Relaxed structures from a DFT study of randomly placed Rh vacancies in RhSi (Pnma); 6.0 per 100 lattice sites, or 12% of the Rh sites

They can include metastable forms, forms that only their symmetry keeps from distorting, and reference structures, such as a clean host or a free molecule. Many lattices were held, and may come from another functional. Learned potentials proposed many of the starting structures, and made any amorphous part.

A periodic cell (88 Rh and 100 Si atoms), relaxed in PBEsol with the lattice free:
188
Lattice="-5.5813 11.9062 -0.0173 -11.1239 -5.9273 -6.3583 -5.5426 -2.9771 12.6964" pbc="T T T"
Si -15.035 2.299 -6.08
Rh -11.107 -5.256 -5.151
Rh -13.873 0.805 -4.478
Rh -13.911 3.727 -4.453
Rh -13.87 6.701 -4.481
Rh -13.847 -2.175 -4.444
Si -12.023 -3.533 -3.858
Si -12.149 -0.745 -3.563
Si -12.093 2.405 -3.61
Si -12.091 5.072 -3.647
Si -12.134 8.298 -3.629
Si -17.679 5.304 -3.379
Si -10.091 0.743 -2.852
Si -15.63 0.785 -2.851
Si -10.093 3.752 -2.906
Si -10.106 6.715 -2.89
Si -10.072 -5.244 -2.825
Si -10.186 -2.455 -2.688
Si -15.685 3.868 -2.739
Rh -13.911 5.242 -1.951
Rh -8.37 -3.757 -1.915
Rh -8.371 -0.796 -1.919
Rh -13.915 -0.738 -1.931
Rh -8.345 2.229 -1.9
Rh -13.89 2.296 -1.933
Rh -8.331 5.265 -1.911
Rh -8.328 8.242 -1.935
Rh -11.159 -0.755 -1.337
Rh -5.571 -0.762 -1.259
Rh -5.574 2.203 -1.28
Rh -16.672 2.255 -1.294
Rh -11.108 2.28 -1.28
Rh -11.094 5.247 -1.269
Rh -5.571 5.229 -1.302
Rh -11.138 8.183 -1.295
Si -12.833 -5.003 -0.498
Si -12.848 -2.421 -0.504
Si -18.465 3.559 -0.457
Si -12.857 0.767 -0.384
Si -7.31 3.74 -0.353
Si -12.841 3.774 -0.361
Si -7.214 6.809 -0.422
Si -7.223 9.664 -0.397
Si -7.31 -2.257 -0.33
Si -7.317 0.709 -0.343
Si -1.758 0.761 -0.33
Si -12.857 6.689 -0.348
Si -15.04 5.228 0.208
Si -14.934 -3.681 0.292
Si -9.451 -3.734 0.264
Si -9.402 -0.774 0.32
Si -14.91 -0.733 0.283
Si -3.797 -0.744 0.349
Si -14.883 2.271 0.309
Si -3.828 5.248 0.336
Si -9.331 5.263 0.331
Si -9.341 8.218 0.319
Si -9.371 2.221 0.356
Si -3.803 2.237 0.368
Rh -11.136 -5.217 1.148
Rh -11.143 -2.267 1.158
Rh -16.706 0.811 1.225
Rh -16.709 3.711 1.182
Rh -5.543 6.747 1.242
Rh -16.69 -2.153 1.255
Rh -5.518 -2.242 1.298
Rh -11.12 0.725 1.259
Rh -5.529 0.741 1.291
Rh -5.54 3.744 1.275
Rh -11.082 3.76 1.299
Rh -11.091 6.727 1.289
Rh -5.577 9.672 1.272
Rh -13.897 -5.169 1.855
Rh -13.903 -2.188 1.873
Rh -8.34 -2.246 1.906
Rh -8.33 0.713 1.916
Rh -13.891 0.76 1.871
Rh -8.319 3.746 1.909
Rh -13.88 3.769 1.871
Rh -13.921 6.697 1.861
Rh -8.306 6.765 1.946
Rh -2.727 0.742 1.977
Rh -8.31 9.713 1.952
Si -17.859 2.252 2.722
Si -17.848 5.144 2.691
Si -12.167 -3.708 2.793
Si -17.787 -0.628 2.763
Si -12.149 2.238 2.83
Si -6.599 2.231 2.844
Si -6.596 5.237 2.85
Si -12.203 8.189 2.84
Si -12.145 -0.769 2.881
Si -6.551 -0.755 2.862
Si -12.155 5.264 2.852
Si -6.646 8.226 2.923
Si -15.648 -5.187 3.49
Si -10.148 -5.229 3.461
Si -15.661 -2.182 3.475
Si -15.693 0.781 3.472
Si -15.677 3.724 3.45
Si -10.086 3.759 3.542
Si -4.441 -2.281 3.591
Si -10.165 -2.1 3.591
Si -10.144 0.614 3.604
Si -4.462 0.779 3.586
Si -4.477 3.673 3.555
Si -10.019 6.803 3.583
Rh -13.933 -6.713 4.383
Rh -13.938 -3.702 4.435
Rh -8.424 -3.727 4.447
Rh -8.373 -0.76 4.449
Rh -13.932 -0.717 4.444
Rh -19.504 2.228 4.352
Rh -13.936 2.249 4.436
Rh -13.961 5.23 4.429
Rh -2.757 -0.745 4.496
Rh -8.383 2.229 4.472
Rh -8.369 5.263 4.482
Rh -16.694 -6.65 5.072
Rh -11.184 -3.775 5.071
Rh -16.704 -3.676 5.087
Rh -5.562 -0.757 5.107
Rh -16.717 -0.707 5.103
Rh -16.727 2.247 5.087
Rh -5.576 2.225 5.078
Rh -11.148 2.267 5.065
Rh -16.751 5.191 5.054
Rh -5.586 5.195 5.052
Rh -11.157 5.292 5.12
Rh -11.204 8.21 5.087
Si -7.342 6.874 5.943
Si -7.343 -2.251 6.025
Si -18.418 -2.189 6.014
Si -12.838 -2.184 5.962
Si -12.792 0.7 5.954
Si -7.318 0.726 6.018
Si -18.466 3.727 5.983
Si -12.889 3.762 6.002
Si -7.367 3.775 6.029
Si -12.873 6.725 6.036
Si -12.844 -5.208 6.052
Si -18.369 0.76 6.069
Si -9.441 -0.76 6.621
Si -14.998 -6.685 6.719
Si -14.972 -3.752 6.709
Si -9.474 -3.77 6.708
Si -3.743 -0.813 6.727
Si -14.962 -0.683 6.722
Si -20.484 2.22 6.661
Si -14.969 2.199 6.702
Si -9.369 2.248 6.707
Si -15.023 5.271 6.689
Si -9.474 8.004 6.718
Si -9.456 5.46 6.826
Rh -5.45 -2.289 7.607
Rh -16.653 -2.21 7.619
Rh -11.103 -2.211 7.575
Rh -11.07 0.744 7.586
Rh -5.539 0.736 7.634
Rh -16.662 3.727 7.585
Rh -11.096 3.766 7.619
Rh -13.938 -5.233 8.242
Rh -8.299 -2.272 8.239
Rh -13.873 -2.24 8.236
Rh -8.312 0.705 8.248
Rh -13.858 0.774 8.236
Rh -13.872 3.758 8.214
Rh -8.344 3.791 8.242
Rh -13.893 6.709 8.212
Si -12.125 -3.855 9.083
Si -12.078 5.398 9.084
Si -12.104 8.093 9.115
Si -6.57 -0.784 9.167
Si -12.134 -0.749 9.169
Si -6.608 2.249 9.153
Si -12.126 2.283 9.164
Si -4.39 -2.301 9.722
Si -10.106 -5.189 9.813
Si -10.084 -2.257 9.84
Si -10.081 0.737 9.857
Si -10.105 3.827 9.893
Si -10.185 6.531 10.149
Rh -8.322 -3.712 10.796
Rh -8.34 -0.74 10.802
Rh -8.353 2.247 10.803
Rh -8.374 5.215 10.782
Rh -11.131 8.255 11.401
Si -7.225 0.752 12.395

A periodic cell (88 Rh and 100 Si atoms), relaxed in PBEsol with the lattice free:
188
Lattice="11.1277 0.0162 6.345 5.5701 0 -12.7006 0.0188 14.8902 0.0078" pbc="T T T"
Rh 5.615 0.745 -11.434
Rh 5.622 3.707 -11.428
Rh 5.611 6.696 -11.41
Rh 5.6 9.69 -11.408
Rh 5.585 12.673 -11.437
Rh 8.391 0.73 -10.764
Rh 8.413 9.67 -10.794
Rh 8.379 12.666 -10.775
Rh 8.453 3.723 -10.734
Rh 8.415 6.679 -10.748
Si 4.568 2.211 -9.854
Si 10.135 2.234 -9.922
Si 4.548 5.189 -9.859
Si 10.131 8.2 -9.914
Si 10.154 11.06 -9.935
Si 4.547 14.15 -9.855
Si 4.585 8.186 -9.83
Si 4.584 11.211 -9.836
Si 10.071 14.122 -9.802
Si 9.794 5.229 -9.56
Si 6.666 0.676 -9.127
Si 6.659 3.746 -9.135
Si 6.666 6.664 -9.102
Si 6.617 9.694 -9.149
Si 6.705 12.726 -9.113
Rh 8.34 2.222 -8.267
Rh 8.357 8.188 -8.271
Rh 8.363 11.185 -8.276
Rh 11.121 2.211 -7.701
Rh 11.164 5.203 -7.697
Rh 11.156 14.125 -7.653
Rh 5.538 2.208 -7.583
Rh 5.547 5.187 -7.619
Rh 5.572 8.192 -7.589
Rh 5.577 11.205 -7.591
Rh 11.107 11.183 -7.585
Rh 5.54 14.149 -7.572
Rh 11.107 8.241 -7.537
Si 9.31 0.596 -6.776
Si 14.93 3.62 -6.79
Si 9.345 3.833 -6.786
Si 9.358 6.6 -6.785
Si 9.315 12.787 -6.786
Si 14.886 12.794 -6.82
Si 14.938 0.775 -6.739
Si 3.794 3.687 -6.681
Si 3.823 6.7 -6.688
Si 14.955 6.751 -6.664
Si 3.833 9.696 -6.687
Si 9.416 9.698 -6.666
Si 14.956 9.723 -6.677
Si 3.846 0.739 -6.647
Si 3.818 12.682 -6.644
Si 12.905 2.197 -6.118
Si 7.365 5.233 -6.092
Si 7.283 2.194 -6.005
Si 12.911 5.235 -6.005
Si 12.813 8.279 -5.954
Si 12.818 11.147 -5.984
Si 7.252 14.187 -5.961
Si 12.921 14.181 -6.046
Si 7.409 8.332 -5.929
Si 7.407 11.041 -5.931
Rh 11.135 0.753 -5.138
Rh 5.589 3.741 -5.087
Rh 11.158 3.713 -5.139
Rh 5.607 6.734 -5.066
Rh 11.151 6.716 -5.1
Rh 5.612 9.675 -5.052
Rh 11.129 12.648 -5.108
Rh 5.608 12.623 -5.029
Rh 2.823 0.742 -4.468
Rh 8.334 0.765 -4.454
Rh 2.818 3.689 -4.459
Rh 8.366 3.707 -4.47
Rh 13.947 3.708 -4.487
Rh 2.81 6.708 -4.452
Rh 8.386 6.724 -4.471
Rh 8.374 12.663 -4.484
Rh 13.935 12.662 -4.477
Rh 13.935 0.761 -4.422
Rh 13.948 6.739 -4.446
Rh 2.804 9.694 -4.445
Rh 13.928 9.718 -4.449
Rh 2.83 12.688 -4.439
Si 10.038 8.406 -3.694
Si 10.035 10.973 -3.697
Si 4.606 2.122 -3.599
Si 10.097 5.215 -3.558
Si 4.625 14.25 -3.565
Si 10.086 2.235 -3.549
Si 4.547 5.216 -3.525
Si 4.542 8.199 -3.495
Si 4.551 11.161 -3.47
Si 10.105 14.139 -3.541
Si 6.607 0.738 -2.853
Si 12.138 0.738 -2.864
Si 6.604 3.722 -2.865
Si 12.168 3.723 -2.883
Si 6.626 6.731 -2.855
Si 12.129 6.753 -2.877
Si 6.682 9.704 -2.875
Si 12.151 9.707 -2.874
Si 12.141 12.639 -2.89
Si 6.646 12.652 -2.821
Rh 8.348 8.221 -1.963
Rh 8.373 11.153 -1.986
Rh 8.33 2.23 -1.886
Rh 13.88 2.238 -1.905
Rh 2.815 2.255 -1.904
Rh 2.797 5.217 -1.878
Rh 8.328 5.217 -1.908
Rh 13.871 5.213 -1.912
Rh 2.783 8.187 -1.871
Rh 13.904 8.217 -1.902
Rh 2.772 11.147 -1.885
Rh 13.912 11.212 -1.896
Rh 13.879 14.148 -1.895
Rh 2.803 14.158 -1.921
Rh 8.369 14.157 -1.899
Rh 11.096 2.226 -1.263
Rh 11.101 5.228 -1.313
Rh 11.115 8.215 -1.301
Rh 11.127 11.19 -1.29
Rh 5.567 2.279 -1.236
Rh 5.565 5.23 -1.218
Rh 5.565 8.188 -1.201
Rh 5.581 11.15 -1.195
Rh 5.6 14.129 -1.236
Rh 11.105 14.146 -1.248
Si 3.841 0.743 -0.348
Si 9.403 0.752 -0.276
Si 9.366 3.719 -0.33
Si 9.361 6.723 -0.344
Si 9.35 9.698 -0.334
Si 9.349 12.635 -0.27
Si 3.837 12.651 -0.341
Si 3.934 3.749 -0.238
Si 3.936 6.704 -0.226
Si 3.925 9.666 -0.244
Si 1.774 2.231 0.325
Si 12.884 5.221 0.33
Si 1.774 8.194 0.348
Si 12.878 8.226 0.325
Si 1.75 11.167 0.339
Si 12.883 11.204 0.339
Si 1.775 14.139 0.325
Si 12.805 2.191 0.368
Si 7.217 2.315 0.42
Si 1.784 5.206 0.351
Si 7.232 5.197 0.392
Si 7.232 8.22 0.397
Si 12.826 14.213 0.372
Si 7.343 11.288 0.492
Si 7.388 14.014 0.463
Rh 5.594 0.699 1.27
Rh 11.159 3.754 1.26
Rh 11.15 6.741 1.267
Rh 11.148 9.704 1.276
Rh 5.596 12.662 1.302
Rh 11.14 12.678 1.274
Rh 8.356 0.816 1.928
Rh 8.38 3.751 1.936
Rh 8.31 6.676 1.887
Rh 8.338 9.638 1.908
Si 10.181 14.379 2.664
Si 10.129 2.146 2.772
Si 10.136 5.23 2.831
Si 10.098 8.21 2.843
Si 9.995 11.267 2.767
Si 6.55 9.677 3.45
Si 6.653 0.691 3.515
Si 12.161 0.771 3.471
Si 12.185 3.72 3.507
Si 12.183 6.722 3.527
Si 6.572 6.77 3.462
Si 12.145 9.729 3.508
Si 6.697 12.647 3.476
Si 12.148 12.7 3.495
Si 6.931 3.572 3.749
Rh 8.305 11.158 4.395
Rh 8.385 5.282 4.458
Rh 8.334 8.228 4.455
Rh 11.1 2.231 5.069
Rh 11.137 5.207 5.069
Rh 11.122 8.232 5.082
Rh 11.091 11.225 5.059
Rh 11.086 14.192 5.065

A periodic cell (88 Rh and 100 Si atoms), relaxed in PBEsol with the lattice free:
188
Lattice="5.5639 -8.9232 -6.3381 -11.1181 -8.9194 0.0025 -5.5595 5.9504 -12.6744" pbc="T T T"
Rh -11.127 -11.107 -17.792
Rh -5.549 -8.209 -17.729
Rh -5.542 -5.203 -17.735
Rh -8.352 -11.154 -17.095
Rh -8.33 -8.189 -17.128
Rh -2.768 -5.195 -17.142
Rh -2.762 -2.229 -17.098
Si -12.15 -9.651 -16.172
Si -6.576 -6.723 -16.164
Si -6.583 -3.694 -16.171
Si -1.04 -3.727 -16.168
Si -6.59 -9.692 -16.145
Si -10.101 -11.128 -15.498
Si -10.086 -8.173 -15.499
Si -10.073 -5.201 -15.49
Si -4.518 -5.21 -15.502
Si -4.51 -2.22 -15.497
Si -4.524 0.735 -15.476
Si -4.465 -8.24 -15.429
Rh -8.36 -9.66 -14.55
Rh -8.351 -6.715 -14.558
Rh -2.759 -6.68 -14.611
Rh -8.344 -12.641 -14.546
Rh -13.928 -6.685 -14.524
Rh -8.338 -3.742 -14.54
Rh -2.799 -3.738 -14.549
Rh -2.788 -0.765 -14.535
Rh -0.025 -3.716 -13.954
Rh -11.129 -9.635 -13.917
Rh -5.58 -9.604 -13.886
Rh -11.14 -6.681 -13.936
Rh -5.576 -6.687 -13.905
Rh -11.138 -3.71 -13.937
Rh -5.577 -3.712 -13.944
Rh -5.573 -0.752 -13.9
Rh -5.609 2.196 -13.897
Si -1.72 -8.301 -13.221
Si -1.698 -5.316 -13.053
Si -12.927 -5.067 -13.063
Si -12.929 -2.365 -13.09
Si -7.367 -2.079 -13.074
Si -7.337 0.619 -13.061
Si -7.236 -11.182 -13.045
Si -12.897 -8.161 -12.973
Si -7.31 -5.221 -12.971
Si -1.75 -2.231 -12.985
Si -7.338 3.733 -13.023
Si -7.264 -8.17 -12.914
Si 1.734 -6.693 -12.388
Si -14.939 -3.703 -12.398
Si -9.36 -0.77 -12.362
Si -9.357 -12.667 -12.33
Si -3.841 -6.917 -12.256
Si -9.351 -3.695 -12.288
Si -3.802 -3.748 -12.327
Si -9.38 2.21 -12.348
Si -3.905 2.213 -12.252
Si -9.281 -9.554 -12.241
Si -3.838 -9.427 -12.222
Si -9.315 -6.794 -12.229
Si -3.878 -0.678 -12.243
Rh 0.02 -8.205 -11.514
Rh -5.525 -11.135 -11.428
Rh -11.068 -8.172 -11.395
Rh -5.532 -5.279 -11.393
Rh 0.023 -5.257 -11.449
Rh -11.101 -5.187 -11.423
Rh -11.131 -2.229 -11.419
Rh -5.548 -2.22 -11.421
Rh 0.05 -2.247 -11.384
Rh -5.573 3.768 -11.415
Rh -8.288 -11.172 -10.784
Rh -2.765 -11.129 -10.779
Rh -2.764 -5.251 -10.816
Rh -2.739 -2.222 -10.77
Rh -8.312 -14.184 -10.73
Rh -13.91 -5.175 -10.733
Rh -8.311 -5.193 -10.742
Rh -8.336 -2.191 -10.667
Rh -8.328 0.744 -10.736
Rh -2.786 0.778 -10.735
Si -6.643 -9.441 -10.026
Si -6.66 -6.908 -9.992
Si -1.166 -6.827 -10.014
Si -6.573 -12.659 -9.868
Si -1.074 -9.585 -9.912
Si -6.581 -3.714 -9.873
Si -6.622 -0.687 -9.86
Si -6.555 2.082 -9.918
Si -6.625 -15.625 -9.781
Si -12.13 -6.647 -9.847
Si -0.997 -3.785 -9.847
Si -12.128 -3.693 -9.783
Si -1.007 -0.742 -9.836
Si -10.043 -11.178 -9.162
Si -4.558 -11.101 -9.202
Si -10.013 -8.164 -9.231
Si -4.516 -8.173 -9.226
Si -4.561 -5.251 -9.209
Si -4.524 -2.233 -9.21
Si -4.592 -14.238 -9.092
Si 1.073 -7.956 -9.07
Si 1.069 -5.452 -9.071
Si -10.12 -5.067 -9.086
Si -4.583 0.889 -9.094
Si -4.575 3.624 -9.121
Si -10.078 -2.288 -8.992
Rh -8.331 -9.62 -8.296
Rh -2.796 -9.612 -8.279
Rh -8.35 -6.695 -8.267
Rh -2.793 -6.705 -8.296
Rh -8.346 -12.712 -8.225
Rh -2.815 -12.609 -8.23
Rh 2.739 -9.585 -8.23
Rh -2.78 -3.758 -8.245
Rh -8.356 -3.715 -8.204
Rh -2.777 -0.744 -8.224
Rh -2.811 2.243 -8.23
Rh -5.591 -12.622 -7.642
Rh -11.103 -9.67 -7.622
Rh -5.568 -9.629 -7.615
Rh -0.018 -9.623 -7.645
Rh -11.119 -6.71 -7.632
Rh -5.577 -6.68 -7.603
Rh 0.009 -3.776 -7.636
Rh -5.57 -3.732 -7.64
Rh -5.562 -0.798 -7.645
Si -7.25 -14.344 -6.827
Si 3.838 -7.946 -6.825
Si -1.759 -14.126 -6.673
Si -7.302 -11.153 -6.708
Si -1.732 -11.121 -6.701
Si -7.302 -8.171 -6.672
Si -1.676 -8.1 -6.74
Si -1.662 -5.292 -6.741
Si -12.773 -5.165 -6.727
Si -7.294 -5.183 -6.657
Si -1.705 -2.252 -6.694
Si -7.392 -2.053 -6.733
Si -1.724 0.756 -6.671
Si -3.87 -15.634 -6.058
Si -3.828 -12.634 -6.016
Si -9.345 -9.653 -5.993
Si -3.805 -9.63 -6.014
Si 1.767 -9.608 -6.032
Si -9.361 -6.689 -6.009
Si -3.8 -6.698 -6.002
Si 1.737 -6.681 -5.998
Si 1.789 -3.768 -6.026
Si -9.424 -3.673 -6.046
Si -3.792 -3.73 -6.021
Si -3.783 -0.737 -6.019
Rh -5.554 -14.124 -5.118
Rh -5.541 -11.146 -5.056
Rh -11.086 -8.173 -5.062
Rh 0.026 -8.142 -5.103
Rh -11.083 -5.222 -5.115
Rh -5.525 -5.18 -5.054
Rh 0.033 -5.201 -5.095
Rh -5.537 -2.206 -5.096
Rh -5.533 -8.191 -5.046
Rh 0.044 -2.241 -5.049
Rh -2.755 -11.133 -4.457
Rh -8.308 -11.147 -4.398
Rh -8.32 -8.181 -4.368
Rh -2.739 -8.165 -4.39
Rh -8.327 -5.208 -4.432
Rh -2.737 -5.211 -4.405
Rh 2.799 -5.198 -4.409
Rh -2.747 -2.231 -4.443
Rh -2.757 0.753 -4.401
Si -6.605 -12.624 -3.478
Si -6.578 -6.69 -3.49
Si -6.603 -3.698 -3.516
Si -1.014 -3.718 -3.479
Si -1.018 -0.726 -3.483
Si -6.641 -9.649 -3.427
Si -1.071 -6.675 -3.437
Si -4.447 -8.141 -2.763
Si -4.454 -5.263 -2.777
Si -4.543 -2.191 -2.846
Si -10.108 -8.078 -2.695
Si 1.113 -2.168 -2.735
Rh -8.395 -6.666 -1.885
Rh -2.807 -3.715 -1.892
Rh -5.58 -6.699 -1.277
Rh -5.587 -3.73 -1.289
Rh -0.045 -0.729 -1.278
